Relaxed surfaces of Mo2Os2N (P63/mmc)

Miller indices refer to the conventional cell with roughly a = 2.8 Å, c = 18.5 Å. A slab's termination, or an adsorbate's site, needn't be the most stable one. Unless it was free, the lattice is the bulk crystal's, which may come from another functional.

A (10-10) slab (16 Mo, 8 N and 16 Os atoms), relaxed in r2SCAN:
40
Lattice="2.8176 0 0 0 18.5366 0 0 0 22.7137" pbc="T T F"
Mo 1.409 3.152 7.311
Mo 1.409 6.116 7.311
N 1.409 13.902 7.351
Os 1.409 10.283 7.513
Os 1.409 17.522 7.513
N 0 4.634 7.997
Mo 0 12.517 8.019
Mo 0 15.288 8.019
Os 0 1.11 8.199
Os 0 8.158 8.199
Mo 0 3.249 9.707
Mo 0 6.019 9.707
Os 0 10.411 9.738
N 0 13.902 9.7
Os 0 17.394 9.738
Os 1.409 1.134 10.546
N 1.409 4.634 10.542
Os 1.409 8.134 10.546
Mo 1.409 12.505 10.52
Mo 1.409 15.3 10.52
Mo 1.409 3.237 12.194
Mo 1.409 6.031 12.194
Os 1.409 10.403 12.168
N 1.409 13.902 12.172
Os 1.409 17.402 12.168
Os 0 1.142 12.975
N 0 4.634 13.013
Os 0 8.126 12.975
Mo 0 12.518 13.007
Mo 0 15.287 13.007
Os 0 10.379 14.514
Os 0 17.426 14.514
Mo 0 3.249 14.695
Mo 0 6.02 14.695
N 0 13.902 14.717
Os 1.409 1.015 15.2
Os 1.409 8.254 15.2
N 1.409 4.634 15.362
Mo 1.409 12.421 15.403
Mo 1.409 15.384 15.403

A (10-10) slab with N added as an adsorbate (48 Mo, 25 N and 48 Os atoms), relaxed in r2SCAN with the first 60 atoms held:
121
Lattice="8.4528 0 0 0 18.5366 0 0 0 22.7137" pbc="T T F"
Mo 1.409 3.152 6.061
Mo 4.226 3.152 6.061
Mo 7.044 3.152 6.061
Mo 1.409 6.116 6.061
Mo 4.226 6.116 6.061
Mo 7.044 6.116 6.061
N 1.409 13.902 6.101
N 4.226 13.902 6.101
N 7.044 13.902 6.101
Os 1.409 10.283 6.263
Os 4.226 10.283 6.263
Os 7.044 10.283 6.263
Os 1.409 17.522 6.263
Os 4.226 17.522 6.263
Os 7.044 17.522 6.263
N 0 4.634 6.747
N 2.818 4.634 6.747
N 5.635 4.634 6.747
Mo 0 12.517 6.769
Mo 2.818 12.517 6.769
Mo 5.635 12.517 6.769
Mo 0 15.288 6.769
Mo 2.818 15.288 6.769
Mo 5.635 15.288 6.769
Os 0 1.11 6.949
Os 2.818 1.11 6.949
Os 5.635 1.11 6.949
Os 0 8.158 6.949
Os 2.818 8.158 6.949
Os 5.635 8.158 6.949
Mo 0 3.249 8.457
Mo 2.818 3.249 8.457
Mo 5.635 3.249 8.457
Mo 0 6.019 8.457
Mo 2.818 6.019 8.457
Mo 5.635 6.019 8.457
Os 0 10.411 8.488
Os 2.818 10.411 8.488
Os 5.635 10.411 8.488
N 0 13.902 8.45
N 2.818 13.902 8.45
N 5.635 13.902 8.45
Os 0 17.394 8.488
Os 2.818 17.394 8.488
Os 5.635 17.394 8.488
Os 1.409 1.134 9.296
Os 4.226 1.134 9.296
Os 7.044 1.134 9.296
N 1.409 4.634 9.292
N 4.226 4.634 9.292
N 7.044 4.634 9.292
Os 1.409 8.134 9.296
Os 4.226 8.134 9.296
Os 7.044 8.134 9.296
Mo 1.409 12.505 9.27
Mo 4.226 12.505 9.27
Mo 7.044 12.505 9.27
Mo 1.409 15.3 9.27
Mo 4.226 15.3 9.27
Mo 7.044 15.3 9.27
Mo 1.409 3.235 10.941
Mo 4.226 3.235 10.942
Mo 7.044 3.235 10.941
Mo 1.411 6.026 10.943
Mo 4.226 6.026 10.941
Mo 7.042 6.026 10.943
Os 1.404 10.411 10.936
Os 4.226 10.408 10.916
Os 7.049 10.411 10.936
N 1.405 13.895 10.924
N 4.226 13.912 10.915
N 7.048 13.895 10.924
Os 1.405 17.403 10.912
Os 4.226 17.404 10.91
Os 7.048 17.403 10.912
Os 0 1.145 11.725
Os 2.817 1.143 11.723
Os 5.636 1.143 11.723
Os 0 8.137 11.72
Os 2.82 8.115 11.72
Os 5.633 8.115 11.72
Mo 2.823 12.527 11.746
Mo 5.63 12.527 11.746
Mo 2.818 15.298 11.749
Mo 5.634 15.298 11.749
N 0 4.631 11.762
N 2.817 4.63 11.765
N 5.635 4.63 11.765
Mo 0 12.515 11.793
Mo 0 15.289 11.755
Os 0 10.344 13.305
Os 2.839 10.377 13.266
Os 5.614 10.377 13.266
Os 0 17.434 13.259
Os 2.814 17.429 13.256
Os 5.639 17.429 13.256
Mo 0 3.245 13.443
Mo 2.817 3.235 13.44
Mo 5.635 3.235 13.44
Mo 0 6.014 13.441
Mo 2.82 5.999 13.449
Mo 5.632 5.999 13.449
N 0 13.943 13.469
N 2.847 13.954 13.455
N 5.606 13.954 13.455
Os 1.44 8.218 13.934
Os 4.226 8.237 13.938
Os 7.013 8.218 13.934
Os 1.407 1.014 13.956
Os 4.226 1.011 13.955
Os 7.045 1.014 13.956
N 1.407 4.625 14.115
N 4.226 4.611 14.12
N 7.046 4.625 14.115
Mo 1.503 12.42 14.199
Mo 6.949 12.42 14.199
Mo 4.226 12.45 14.163
Mo 1.407 15.394 14.151
Mo 4.226 15.412 14.168
Mo 7.046 15.394 14.151
N 0 11.518 14.991

A (10-10) slab with N added as an adsorbate (48 Mo, 25 N and 48 Os atoms), relaxed in r2SCAN with the first 60 atoms held:
121
Lattice="8.4528 0 0 0 18.5366 0 0 0 22.7137" pbc="T T F"
Mo 1.409 3.152 6.061
Mo 4.226 3.152 6.061
Mo 7.044 3.152 6.061
Mo 1.409 6.116 6.061
Mo 4.226 6.116 6.061
Mo 7.044 6.116 6.061
N 1.409 13.902 6.101
N 4.226 13.902 6.101
N 7.044 13.902 6.101
Os 1.409 10.283 6.263
Os 4.226 10.283 6.263
Os 7.044 10.283 6.263
Os 1.409 17.522 6.263
Os 4.226 17.522 6.263
Os 7.044 17.522 6.263
N 0 4.634 6.747
N 2.818 4.634 6.747
N 5.635 4.634 6.747
Mo 0 12.517 6.769
Mo 2.818 12.517 6.769
Mo 5.635 12.517 6.769
Mo 0 15.288 6.769
Mo 2.818 15.288 6.769
Mo 5.635 15.288 6.769
Os 0 1.11 6.949
Os 2.818 1.11 6.949
Os 5.635 1.11 6.949
Os 0 8.158 6.949
Os 2.818 8.158 6.949
Os 5.635 8.158 6.949
Mo 0 3.249 8.457
Mo 2.818 3.249 8.457
Mo 5.635 3.249 8.457
Mo 0 6.019 8.457
Mo 2.818 6.019 8.457
Mo 5.635 6.019 8.457
Os 0 10.411 8.488
Os 2.818 10.411 8.488
Os 5.635 10.411 8.488
N 0 13.902 8.45
N 2.818 13.902 8.45
N 5.635 13.902 8.45
Os 0 17.394 8.488
Os 2.818 17.394 8.488
Os 5.635 17.394 8.488
Os 1.409 1.134 9.296
Os 4.226 1.134 9.296
Os 7.044 1.134 9.296
N 1.409 4.634 9.292
N 4.226 4.634 9.292
N 7.044 4.634 9.292
Os 1.409 8.134 9.296
Os 4.226 8.134 9.296
Os 7.044 8.134 9.296
Mo 1.409 12.505 9.27
Mo 4.226 12.505 9.27
Mo 7.044 12.505 9.27
Mo 1.409 15.3 9.27
Mo 4.226 15.3 9.27
Mo 7.044 15.3 9.27
Mo 4.227 3.239 10.948
Mo 1.408 6.035 10.937
Mo 4.227 6.033 10.94
Mo 7.045 6.035 10.937
Os 1.41 10.4 10.913
Os 4.227 10.4 10.913
Os 7.044 10.4 10.913
N 1.409 13.898 10.919
N 4.227 13.894 10.919
N 7.044 13.898 10.918
Os 1.409 17.402 10.922
Os 4.226 17.391 10.919
Os 7.044 17.402 10.921
Mo 1.401 3.237 10.95
Mo 7.052 3.237 10.951
Os 2.819 1.139 11.727
Os 5.634 1.14 11.727
Os 0 8.126 11.725
Os 2.82 8.128 11.726
Os 5.633 8.128 11.726
Os 0 1.136 11.75
N 2.814 4.632 11.762
N 5.639 4.632 11.762
N 0 4.669 11.75
Mo 0 12.509 11.754
Mo 2.817 12.508 11.753
Mo 5.636 12.508 11.753
Mo 0 15.278 11.75
Mo 2.816 15.275 11.752
Mo 5.637 15.276 11.752
Os 0 10.381 13.262
Os 2.819 10.38 13.264
Os 5.635 10.38 13.264
Os 0 17.382 13.254
Os 2.842 17.403 13.271
Os 5.611 17.402 13.271
Mo 2.831 3.264 13.429
Mo 5.623 3.264 13.43
Mo 0 6.028 13.43
Mo 2.818 6.037 13.441
Mo 5.635 6.037 13.441
Mo 0.001 3.271 13.507
N 0 13.892 13.457
N 2.818 13.888 13.456
N 5.635 13.889 13.455
Os 4.228 1.009 13.94
Os 1.469 0.974 14.01
Os 6.986 0.973 14.01
Os 1.406 8.256 13.954
Os 4.226 8.255 13.959
Os 7.046 8.256 13.953
N 1.428 4.649 14.118
N 4.227 4.632 14.101
N 7.026 4.648 14.118
Mo 1.416 15.366 14.145
Mo 7.036 15.367 14.145
Mo 1.407 12.42 14.157
Mo 4.226 12.418 14.154
Mo 7.045 12.421 14.157
Mo 4.226 15.335 14.163
N 0.001 1.881 14.925

A (10-10) slab with O added as an adsorbate (48 Mo, 24 N, 1 O and 48 Os atoms), relaxed in r2SCAN with the first 60 atoms held:
121
Lattice="8.4528 0 0 0 18.5366 0 0 0 22.7137" pbc="T T F"
Mo 1.409 3.152 6.061
Mo 4.226 3.152 6.061
Mo 7.044 3.152 6.061
Mo 1.409 6.116 6.061
Mo 4.226 6.116 6.061
Mo 7.044 6.116 6.061
N 1.409 13.902 6.101
N 4.226 13.902 6.101
N 7.044 13.902 6.101
Os 1.409 10.283 6.263
Os 4.226 10.283 6.263
Os 7.044 10.283 6.263
Os 1.409 17.522 6.263
Os 4.226 17.522 6.263
Os 7.044 17.522 6.263
N 0 4.634 6.747
N 2.818 4.634 6.747
N 5.635 4.634 6.747
Mo 0 12.517 6.769
Mo 2.818 12.517 6.769
Mo 5.635 12.517 6.769
Mo 0 15.288 6.769
Mo 2.818 15.288 6.769
Mo 5.635 15.288 6.769
Os 0 1.11 6.949
Os 2.818 1.11 6.949
Os 5.635 1.11 6.949
Os 0 8.158 6.949
Os 2.818 8.158 6.949
Os 5.635 8.158 6.949
Mo 0 3.249 8.457
Mo 2.818 3.249 8.457
Mo 5.635 3.249 8.457
Mo 0 6.019 8.457
Mo 2.818 6.019 8.457
Mo 5.635 6.019 8.457
Os 0 10.411 8.488
Os 2.818 10.411 8.488
Os 5.635 10.411 8.488
N 0 13.902 8.45
N 2.818 13.902 8.45
N 5.635 13.902 8.45
Os 0 17.394 8.488
Os 2.818 17.394 8.488
Os 5.635 17.394 8.488
Os 1.409 1.134 9.296
Os 4.226 1.134 9.296
Os 7.044 1.134 9.296
N 1.409 4.634 9.292
N 4.226 4.634 9.292
N 7.044 4.634 9.292
Os 1.409 8.134 9.296
Os 4.226 8.134 9.296
Os 7.044 8.134 9.296
Mo 1.409 12.505 9.27
Mo 4.226 12.505 9.27
Mo 7.044 12.505 9.27
Mo 1.409 15.3 9.27
Mo 4.226 15.3 9.27
Mo 7.044 15.3 9.27
Mo 1.407 3.239 10.941
Mo 4.228 3.239 10.941
Mo 7.044 3.237 10.944
Mo 1.409 6.03 10.942
Mo 4.226 6.03 10.942
Mo 7.044 6.03 10.942
Os 1.404 10.403 10.911
Os 4.231 10.403 10.911
Os 7.044 10.406 10.917
N 1.41 13.908 10.926
N 4.225 13.908 10.926
N 7.044 13.9 10.926
Os 1.409 17.395 10.916
Os 4.226 17.395 10.916
Os 7.044 17.401 10.912
Os 5.638 1.137 11.723
Os 8.45 1.137 11.723
Os 2.818 1.157 11.722
Os 0.002 8.121 11.723
Os 2.818 8.127 11.721
Os 5.633 8.121 11.723
Mo 0.004 15.291 11.743
Mo 5.631 15.291 11.743
N 2.818 4.629 11.764
N 5.636 4.635 11.765
N 8.452 4.635 11.765
Mo 0.001 12.522 11.762
Mo 2.818 12.505 11.751
Mo 5.635 12.522 11.762
Mo 2.818 15.285 11.786
Os 2.818 17.463 13.236
Os 2.818 10.364 13.255
Os 5.637 10.378 13.257
Os 8.451 10.378 13.257
Os 0.01 17.408 13.276
Os 5.625 17.408 13.276
Mo -0.001 3.253 13.442
Mo 2.818 3.27 13.447
Mo 5.636 3.253 13.442
Mo 2.818 6.032 13.444
Mo 5.637 6.023 13.444
Mo 8.451 6.023 13.444
N 2.818 13.808 13.439
N 0.024 13.945 13.49
N 5.611 13.945 13.49
Os 1.414 1.013 13.939
Os 4.221 1.013 13.939
Os 7.044 1.024 13.943
Os 7.044 8.247 13.953
Os 1.409 8.254 13.954
Os 4.226 8.254 13.954
N 1.409 4.639 14.116
N 4.226 4.639 14.116
N 7.044 4.632 14.116
Mo 1.385 12.385 14.154
Mo 4.25 12.385 14.154
Mo 7.044 12.438 14.152
Mo 7.044 15.387 14.155
Mo 1.407 15.371 14.261
Mo 4.229 15.371 14.261
O 2.818 15.361 15.583

A (10-10) slab with O added as an adsorbate (48 Mo, 24 N, 1 O and 48 Os atoms), relaxed in r2SCAN with the first 60 atoms held:
121
Lattice="8.4528 0 0 0 18.5366 0 0 0 22.7137" pbc="T T F"
Mo 1.409 3.152 6.061
Mo 4.226 3.152 6.061
Mo 7.044 3.152 6.061
Mo 1.409 6.116 6.061
Mo 4.226 6.116 6.061
Mo 7.044 6.116 6.061
N 1.409 13.902 6.101
N 4.226 13.902 6.101
N 7.044 13.902 6.101
Os 1.409 10.283 6.263
Os 4.226 10.283 6.263
Os 7.044 10.283 6.263
Os 1.409 17.522 6.263
Os 4.226 17.522 6.263
Os 7.044 17.522 6.263
N 0 4.634 6.747
N 2.818 4.634 6.747
N 5.635 4.634 6.747
Mo 0 12.517 6.769
Mo 2.818 12.517 6.769
Mo 5.635 12.517 6.769
Mo 0 15.288 6.769
Mo 2.818 15.288 6.769
Mo 5.635 15.288 6.769
Os 0 1.11 6.949
Os 2.818 1.11 6.949
Os 5.635 1.11 6.949
Os 0 8.158 6.949
Os 2.818 8.158 6.949
Os 5.635 8.158 6.949
Mo 0 3.249 8.457
Mo 2.818 3.249 8.457
Mo 5.635 3.249 8.457
Mo 0 6.019 8.457
Mo 2.818 6.019 8.457
Mo 5.635 6.019 8.457
Os 0 10.411 8.488
Os 2.818 10.411 8.488
Os 5.635 10.411 8.488
N 0 13.902 8.45
N 2.818 13.902 8.45
N 5.635 13.902 8.45
Os 0 17.394 8.488
Os 2.818 17.394 8.488
Os 5.635 17.394 8.488
Os 1.409 1.134 9.296
Os 4.226 1.134 9.296
Os 7.044 1.134 9.296
N 1.409 4.634 9.292
N 4.226 4.634 9.292
N 7.044 4.634 9.292
Os 1.409 8.134 9.296
Os 4.226 8.134 9.296
Os 7.044 8.134 9.296
Mo 1.409 12.505 9.27
Mo 4.226 12.505 9.27
Mo 7.044 12.505 9.27
Mo 1.409 15.3 9.27
Mo 4.226 15.3 9.27
Mo 7.044 15.3 9.27
Mo 1.408 3.236 10.941
Mo 4.226 3.235 10.943
Mo 7.045 3.236 10.941
Mo 1.409 6.028 10.945
Mo 4.226 6.027 10.941
Mo 7.044 6.028 10.945
Os 1.402 10.41 10.93
Os 4.226 10.402 10.908
Os 7.051 10.41 10.93
N 1.406 13.894 10.923
N 4.226 13.909 10.917
N 7.047 13.894 10.923
Os 1.407 17.4 10.915
Os 4.226 17.4 10.914
Os 7.046 17.4 10.915
Os 0 1.143 11.725
Os 2.816 1.142 11.723
Os 5.637 1.142 11.723
Os 2.821 8.12 11.722
Os 5.631 8.12 11.722
Os 0 8.157 11.738
Mo 2.821 12.519 11.743
Mo 5.632 12.519 11.743
N 0 4.634 11.762
N 2.817 4.631 11.764
N 5.636 4.631 11.764
Mo 0 12.512 11.781
Mo 0 15.285 11.756
Mo 2.817 15.291 11.753
Mo 5.636 15.291 11.753
Os 0 10.355 13.276
Os 2.832 10.382 13.27
Os 5.621 10.382 13.27
Os 0 17.428 13.265
Os 2.814 17.425 13.259
Os 5.639 17.425 13.259
Mo 0 3.245 13.441
Mo 2.817 3.237 13.442
Mo 5.636 3.237 13.442
Mo 0 6.013 13.447
Mo 2.821 6.005 13.444
Mo 5.632 6.005 13.444
N 0 13.944 13.469
N 2.832 13.919 13.463
N 5.621 13.919 13.463
Os 1.44 8.219 13.945
Os 4.226 8.235 13.943
Os 7.013 8.219 13.945
Os 1.407 1.013 13.954
Os 4.226 1.009 13.953
Os 7.046 1.013 13.954
N 1.408 4.627 14.113
N 4.226 4.615 14.116
N 7.045 4.627 14.113
Mo 1.508 12.412 14.19
Mo 4.226 12.444 14.158
Mo 6.944 12.412 14.19
Mo 1.408 15.383 14.155
Mo 4.226 15.396 14.162
Mo 7.045 15.383 14.155
O 0 11.527 15.111

A (10-10) slab with O added as an adsorbate (48 Mo, 24 N, 1 O and 48 Os atoms), relaxed in r2SCAN with the first 60 atoms held:
121
Lattice="8.4528 0 0 0 18.5366 0 0 0 22.7137" pbc="T T F"
Mo 1.409 3.152 6.061
Mo 4.226 3.152 6.061
Mo 7.044 3.152 6.061
Mo 1.409 6.116 6.061
Mo 4.226 6.116 6.061
Mo 7.044 6.116 6.061
N 1.409 13.902 6.101
N 4.226 13.902 6.101
N 7.044 13.902 6.101
Os 1.409 10.283 6.263
Os 4.226 10.283 6.263
Os 7.044 10.283 6.263
Os 1.409 17.522 6.263
Os 4.226 17.522 6.263
Os 7.044 17.522 6.263
N 0 4.634 6.747
N 2.818 4.634 6.747
N 5.635 4.634 6.747
Mo 0 12.517 6.769
Mo 2.818 12.517 6.769
Mo 5.635 12.517 6.769
Mo 0 15.288 6.769
Mo 2.818 15.288 6.769
Mo 5.635 15.288 6.769
Os 0 1.11 6.949
Os 2.818 1.11 6.949
Os 5.635 1.11 6.949
Os 0 8.158 6.949
Os 2.818 8.158 6.949
Os 5.635 8.158 6.949
Mo 0 3.249 8.457
Mo 2.818 3.249 8.457
Mo 5.635 3.249 8.457
Mo 0 6.019 8.457
Mo 2.818 6.019 8.457
Mo 5.635 6.019 8.457
Os 0 10.411 8.488
Os 2.818 10.411 8.488
Os 5.635 10.411 8.488
N 0 13.902 8.45
N 2.818 13.902 8.45
N 5.635 13.902 8.45
Os 0 17.394 8.488
Os 2.818 17.394 8.488
Os 5.635 17.394 8.488
Os 1.409 1.134 9.296
Os 4.226 1.134 9.296
Os 7.044 1.134 9.296
N 1.409 4.634 9.292
N 4.226 4.634 9.292
N 7.044 4.634 9.292
Os 1.409 8.134 9.296
Os 4.226 8.134 9.296
Os 7.044 8.134 9.296
Mo 1.409 12.505 9.27
Mo 4.226 12.505 9.27
Mo 7.044 12.505 9.27
Mo 1.409 15.3 9.27
Mo 4.226 15.3 9.27
Mo 7.044 15.3 9.27
Mo 1.409 3.24 10.941
Mo 4.227 3.235 10.944
Mo 7.044 3.235 10.944
Mo 1.409 6.031 10.943
Mo 4.227 6.029 10.942
Mo 7.044 6.029 10.942
Os 1.409 10.408 10.914
Os 4.225 10.404 10.914
Os 7.045 10.404 10.914
N 1.409 13.906 10.928
N 4.225 13.897 10.922
N 7.045 13.897 10.922
Os 1.409 17.387 10.919
Os 4.215 17.404 10.91
Os 7.056 17.404 10.91
Os 0.002 1.143 11.729
Os 2.816 1.143 11.729
Os 5.635 1.134 11.722
Os 0 8.126 11.721
Os 2.818 8.126 11.721
Os 5.635 8.12 11.723
Mo 5.635 15.294 11.742
N 0 4.631 11.765
N 2.818 4.631 11.765
N 5.635 4.632 11.765
Mo 0.002 12.515 11.764
Mo 2.815 12.515 11.764
Mo 5.635 12.52 11.758
Mo 0.004 15.282 11.752
Mo 2.814 15.282 11.752
Os 5.635 17.42 13.25
Os 2.822 10.364 13.255
Os 5.635 10.384 13.256
Os 8.449 10.364 13.255
Os 0.018 17.434 13.273
Os 2.8 17.434 13.273
Mo 5.635 3.249 13.448
Mo 0 3.262 13.445
Mo 2.817 3.262 13.445
Mo 2.819 6.027 13.445
Mo 5.635 6.02 13.441
Mo 8.451 6.027 13.445
N 0.014 13.904 13.511
N 2.803 13.904 13.511
N 5.635 13.913 13.48
Os 1.409 1.021 13.944
Os 4.225 1.018 13.942
Os 7.045 1.018 13.942
Os 4.227 8.248 13.954
Os 7.043 8.248 13.954
Os 1.409 8.252 13.955
N 1.409 4.64 14.115
N 4.227 4.638 14.116
N 7.044 4.638 14.116
Mo 4.21 15.413 14.109
Mo 7.06 15.413 14.109
Mo 1.409 12.368 14.151
Mo 4.248 12.409 14.155
Mo 7.022 12.409 14.155
Mo 1.409 15.291 14.463
O 1.409 15.407 16.161
